Relaxed structures: P63/mmc YCuO2(10-10) on C2/m As2Te3(100)

3 cells of YCuO2(10-10) on 3 of As2Te3(100), with [1-210] along [011]; the film is strained by +4.9% and −3.8% in the plane and −0.3% along its normal. The learned potential PET-MAD placed the film on the substrate, for up to three pairs of terminations. DFT then relaxed up to 6 Å on each side of the interface, with the rest of the substrate held and the rest of the film rigid, and the same atoms of each slab alone.

The interface (48 As, 36 Cu, 72 O, 72 Te and 36 Y atoms), relaxed in r2SCAN+rVV10:
264
Lattice="4.0217 10.0225 0 -12.0649 0 0 0 0 60.48" pbc="T T F"
Te -6.034 5.13 6.728
Te -2.013 5.13 6.728
Te 2.009 5.13 6.728
As -8.044 6.503 7.927
As -4.022 6.503 7.927
As -0.001 6.503 7.927
Te -8.052 1.828 8.141
Te -4.03 1.828 8.141
Te -0.009 1.828 8.141
As -10.063 3.485 9.267
As -6.042 3.485 9.267
As -2.02 3.485 9.267
Te -6.039 8.779 9.575
Te -2.018 8.779 9.575
Te 2.004 8.779 9.575
Te -8.046 5.363 10.292
Te -4.024 5.363 10.292
Te -0.003 5.363 10.292
As -8.053 0.605 10.603
As -4.031 0.605 10.603
As -0.009 0.605 10.603
Te -10.061 2.265 11.722
Te -6.039 2.265 11.722
Te -2.018 2.265 11.722
As -6.032 7.554 11.898
As -2.011 7.554 11.898
As 2.011 7.554 11.898
Te -8.043 8.959 13.105
Te -4.022 8.959 13.105
Te 0 8.959 13.105
Te -8.043 4.615 14.096
Te -4.022 4.615 14.096
Te 0 4.615 14.096
As -6.032 6.02 15.304
As -2.011 6.02 15.304
As 2.011 6.02 15.304
Te -10.054 1.298 15.479
Te -6.032 1.298 15.479
Te -2.011 1.298 15.479
As -8.043 2.949 16.588
As -4.022 2.949 16.588
As 0 2.949 16.588
Te -8.043 8.182 16.858
Te -4.022 8.182 16.858
Te 0 8.182 16.858
Te -10.054 4.8 17.646
Te -6.032 4.8 17.646
Te -2.011 4.8 17.646
As -10.054 0.011 17.916
As -6.032 0.011 17.916
As -2.011 0.011 17.916
Te -8.043 1.662 19.025
Te -4.022 1.662 19.025
Te 0 1.662 19.025
As -8.043 6.962 19.2
As -4.022 6.962 19.2
As 0 6.962 19.2
Te -6.032 8.367 20.408
Te -2.011 8.367 20.408
Te 2.011 8.367 20.408
Te -10.054 4.023 21.399
Te -6.032 4.023 21.399
Te -2.011 4.023 21.399
As -8.043 5.428 22.606
As -4.022 5.428 22.606
As 0 5.428 22.606
Te -8.043 0.706 22.782
Te -4.022 0.706 22.782
Te 0 0.706 22.782
As -10.054 2.357 23.891
As -6.032 2.357 23.891
As -2.011 2.357 23.891
Te -6.033 7.59 24.161
Te -2.011 7.59 24.161
Te 2.011 7.59 24.161
Te -8.043 4.208 24.948
Te -4.022 4.208 24.948
Te 0 4.208 24.948
As -8.043 9.442 25.218
As -4.022 9.442 25.218
As 0 9.442 25.218
Te -10.054 1.07 26.327
Te -6.032 1.07 26.327
Te -2.011 1.07 26.327
As -6.032 6.37 26.503
As -2.011 6.37 26.503
As 2.011 6.37 26.503
Te -8.043 7.775 27.71
Te -4.022 7.775 27.71
Te 0 7.775 27.71
Te -8.043 3.431 28.702
Te -4.022 3.431 28.702
Te 0 3.431 28.702
Te -6.046 0.197 29.947
As -10.043 4.838 29.901
As -6.033 4.841 29.943
As -2.037 4.835 29.924
Te -2.022 0.123 30.046
Te -10.059 0.103 30.089
As -4.115 1.732 31.145
As -8.01 1.737 31.168
As -0.027 1.787 31.17
Te -8.055 6.996 31.333
Te -4.052 6.951 31.391
Te -0.002 7.014 31.385
Te -10.064 3.605 32.234
Te -6.02 3.544 32.252
Te -2.009 3.611 32.268
As 1.957 8.887 32.431
As -2.01 8.836 32.496
As -6.078 8.874 32.49
Te -8.038 0.443 33.624
Te -4.065 0.44 33.63
Te -0.01 0.485 33.626
As -8.116 5.677 33.598
As -4.035 5.712 33.697
As -0.053 5.727 33.676
Te -2.015 7.242 34.784
Te -6.115 6.987 34.939
Te 2.095 7.088 34.888
O -0.625 4.948 36.73
O -2.149 1.684 36.81
Cu -3.88 2.189 36.773
O -5.603 2.721 36.781
O -2.984 9.415 36.843
Cu -2.345 5.47 36.928
Cu -1.241 8.938 36.912
O 0.453 8.377 36.983
O -4.041 5.986 37.158
Y -7.07 1.386 37.709
Y -0.655 2.998 37.713
Y -5.709 4.702 37.705
Y 2.001 9.727 37.721
Y 0.762 6.327 37.752
Y -4.433 8.055 37.772
O -8.835 0.134 38.725
O -0.265 0.924 38.692
O -7.468 3.465 38.688
O 1.099 4.245 38.743
O -6.143 6.787 38.717
O 2.439 7.64 38.717
Cu -10.583 0.522 38.773
Cu -9.216 3.859 38.779
Cu -7.883 7.216 38.784
O -2.807 0.047 39.745
Cu -4.548 0.53 39.71
O -6.284 1.029 39.732
O -1.456 3.366 39.728
Cu -3.196 3.856 39.724
O -0.117 6.697 39.749
Cu -1.85 7.211 39.735
O -4.938 4.34 39.753
O -3.586 7.725 39.773
Y -1.166 1.319 40.738
Y -6.576 3.079 40.734
Y 0.17 4.657 40.745
Y -5.216 6.399 40.735
Y 1.504 8.01 40.736
Y -3.899 9.765 40.745
O 0.411 2.623 41.749
O -6.812 5.109 41.745
Cu -8.56 5.544 41.747
O 1.756 5.974 41.745
O -5.477 8.44 41.745
Cu -7.225 8.873 41.744
O 3.092 9.312 41.743
O -8.155 1.773 41.752
Cu -9.905 2.199 41.756
O -2.129 1.719 42.77
Cu -3.87 2.198 42.763
O -5.613 2.675 42.77
O -0.788 5.06 42.77
Cu -2.53 5.539 42.763
O -4.272 6.016 42.77
O 0.552 8.401 42.77
Cu -1.189 8.88 42.763
O -2.932 9.357 42.77
Y -7.221 1.361 43.773
Y -0.518 3.032 43.773
Y -5.88 4.702 43.773
Y 0.823 6.373 43.773
Y -4.539 8.043 43.773
Y 2.163 9.714 43.773
O -8.833 0.049 44.778
Cu -10.574 0.528 44.784
O -0.251 1.007 44.776
O -7.492 3.39 44.778
Cu -9.233 3.869 44.784
O 1.09 4.348 44.776
O -6.151 6.731 44.778
Cu -7.893 7.21 44.784
O 2.43 7.689 44.776
O -2.799 0.049 45.808
Cu -4.54 0.528 45.801
O -6.283 1.005 45.808
O -1.459 3.39 45.808
Cu -3.2 3.869 45.801
O -4.942 4.346 45.808
O -0.118 6.731 45.808
Cu -1.859 7.21 45.801
O -3.602 7.686 45.808
Y -1.188 1.362 46.812
Y -6.55 3.031 46.812
Y 0.152 4.703 46.812
Y -5.21 6.372 46.812
Y 1.493 8.044 46.812
Y -3.869 9.713 46.812
O -8.162 1.72 47.816
Cu -9.903 2.199 47.822
O 0.42 2.678 47.815
O -6.822 5.06 47.816
Cu -8.563 5.54 47.822
O 1.76 6.019 47.815
O -5.481 8.401 47.816
Cu -7.222 8.88 47.822
O 3.101 9.359 47.815
O -2.129 1.719 48.847
Cu -3.87 2.198 48.839
O -5.613 2.675 48.847
O -0.788 5.06 48.847
Cu -2.53 5.539 48.839
O -4.272 6.016 48.847
O 0.552 8.401 48.847
Cu -1.189 8.88 48.839
O -2.932 9.357 48.847
Y -7.183 1.35 49.851
Y -0.554 3.043 49.85
Y -5.843 4.691 49.851
Y 0.787 6.384 49.85
Y -4.502 8.032 49.851
Y 2.127 9.725 49.85
O -8.829 0.065 50.829
Cu -10.573 0.529 50.842
O -0.255 0.99 50.829
O -7.488 3.406 50.829
Cu -9.232 3.87 50.842
O 1.085 4.331 50.829
O -6.148 6.747 50.829
Cu -7.892 7.211 50.842
O 2.426 7.672 50.829
Cu -4.539 0.531 51.797
Cu -3.199 3.872 51.797
Cu -1.858 7.213 51.797
O -2.796 0.078 51.892
O -6.284 0.977 51.893
O -1.456 3.418 51.892
O -4.943 4.318 51.893
O -0.115 6.759 51.892
O -3.603 7.659 51.893
Y -1.015 1.313 52.863
Y -6.724 3.077 52.861
Y 0.326 4.654 52.863
Y -5.383 6.418 52.861
Y 1.666 7.995 52.863
Y -4.043 9.759 52.861
Cu -9.902 2.198 53.744
Cu -8.562 5.539 53.744
Cu -7.221 8.88 53.744
O -8.167 1.719 53.77
O 0.424 2.672 53.768
O -6.826 5.06 53.77
O 1.765 6.013 53.768
O -5.486 8.401 53.77
O 3.106 9.354 53.768

The strained slab of P63/mmc YCuO2(10-10) alone (36 Cu, 72 O and 36 Y atoms), relaxed in r2SCAN+rVV10:
144
Lattice="4.0217 10.0225 0 -12.0649 0 0 0 0 30.24" pbc="T T F"
O -2.144 1.697 6.652
Cu -3.872 2.195 6.671
O -5.6 2.693 6.651
O -0.803 5.037 6.652
Cu -2.531 5.536 6.671
O -4.259 6.034 6.651
O 0.537 8.378 6.651
Cu -1.191 8.877 6.671
O -2.919 9.375 6.651
Y -7.029 1.327 7.56
Y -0.715 3.062 7.561
Y -5.688 4.668 7.56
Y 0.625 6.403 7.56
Y -4.348 8.009 7.56
Y 1.966 9.744 7.561
O -8.828 0.097 8.52
O -0.257 0.952 8.52
O -7.487 3.438 8.52
O 1.084 4.293 8.52
O -6.147 6.779 8.52
O 2.425 7.634 8.52
Cu -10.575 0.524 8.596
Cu -9.234 3.866 8.596
Cu -7.893 7.207 8.596
O -2.803 0.041 9.595
Cu -4.543 0.524 9.587
O -6.282 1.008 9.595
O -1.462 3.382 9.595
Cu -3.202 3.865 9.587
O -4.941 4.349 9.595
O -0.122 6.723 9.595
Cu -1.861 7.207 9.587
O -3.601 7.69 9.595
Y -1.152 1.321 10.566
Y -6.592 3.068 10.566
Y 0.189 4.662 10.566
Y -5.251 6.409 10.566
Y 1.529 8.003 10.566
Y -3.911 9.75 10.566
O -8.16 1.758 11.576
Cu -9.904 2.195 11.58
O 0.417 2.632 11.575
O -6.819 5.098 11.576
Cu -8.563 5.536 11.579
O 1.758 5.973 11.575
O -5.479 8.439 11.576
Cu -7.223 8.877 11.579
O 3.098 9.314 11.575
O -2.13 1.717 12.595
Cu -3.871 2.196 12.588
O -5.614 2.673 12.595
O -0.79 5.058 12.595
Cu -2.531 5.537 12.588
O -4.273 6.013 12.595
O 0.551 8.398 12.595
Cu -1.19 8.877 12.588
O -2.933 9.354 12.595
Y -7.222 1.358 13.598
Y -0.519 3.03 13.598
Y -5.881 4.699 13.598
Y 0.821 6.371 13.598
Y -4.541 8.04 13.598
Y 2.162 9.712 13.598
O -8.834 0.047 14.603
Cu -10.575 0.526 14.609
O -0.252 1.005 14.601
O -7.493 3.387 14.603
Cu -9.234 3.867 14.609
O 1.088 4.346 14.601
O -6.153 6.728 14.603
Cu -7.894 7.208 14.609
O 2.429 7.686 14.601
O -2.8 0.046 15.633
Cu -4.542 0.525 15.626
O -6.284 1.002 15.633
O -1.46 3.387 15.633
Cu -3.201 3.866 15.626
O -4.944 4.343 15.633
O -0.119 6.728 15.633
Cu -1.861 7.207 15.626
O -3.603 7.684 15.633
Y -1.19 1.359 16.637
Y -6.551 3.029 16.637
Y 0.151 4.7 16.637
Y -5.211 6.37 16.637
Y 1.492 8.041 16.637
Y -3.87 9.71 16.637
O -8.164 1.717 17.641
Cu -9.905 2.196 17.647
O 0.418 2.675 17.64
O -6.823 5.058 17.641
Cu -8.564 5.537 17.647
O 1.759 6.016 17.64
O -5.483 8.399 17.641
Cu -7.223 8.878 17.647
O 3.099 9.357 17.64
O -2.13 1.717 18.672
Cu -3.871 2.196 18.664
O -5.614 2.673 18.672
O -0.79 5.058 18.672
Cu -2.531 5.537 18.664
O -4.273 6.013 18.672
O 0.551 8.398 18.672
Cu -1.19 8.877 18.664
O -2.933 9.354 18.672
Y -7.185 1.347 19.677
Y -0.555 3.041 19.675
Y -5.844 4.688 19.677
Y 0.786 6.382 19.675
Y -4.503 8.029 19.677
Y 2.126 9.723 19.675
O -8.83 0.062 20.654
Cu -10.574 0.527 20.667
O -0.257 0.988 20.654
O -7.489 3.403 20.654
Cu -9.234 3.868 20.667
O 1.084 4.328 20.654
O -6.149 6.744 20.654
Cu -7.893 7.209 20.667
O 2.424 7.669 20.654
Cu -4.54 0.528 21.622
Cu -3.2 3.869 21.622
Cu -1.859 7.21 21.622
O -2.797 0.075 21.717
O -6.285 0.975 21.718
O -1.457 3.416 21.717
O -4.944 4.316 21.718
O -0.116 6.757 21.717
O -3.604 7.657 21.718
Y -1.016 1.311 22.688
Y -6.725 3.075 22.686
Y 0.325 4.651 22.688
Y -5.385 6.415 22.686
Y 1.665 7.992 22.688
Y -4.044 9.756 22.686
O -8.168 1.716 23.595
Cu -9.903 2.196 23.569
O 0.423 2.67 23.593
O -6.828 5.057 23.595
Cu -8.563 5.537 23.569
O 1.764 6.01 23.593
O -5.487 8.398 23.595
Cu -7.222 8.877 23.569
O 3.104 9.351 23.593
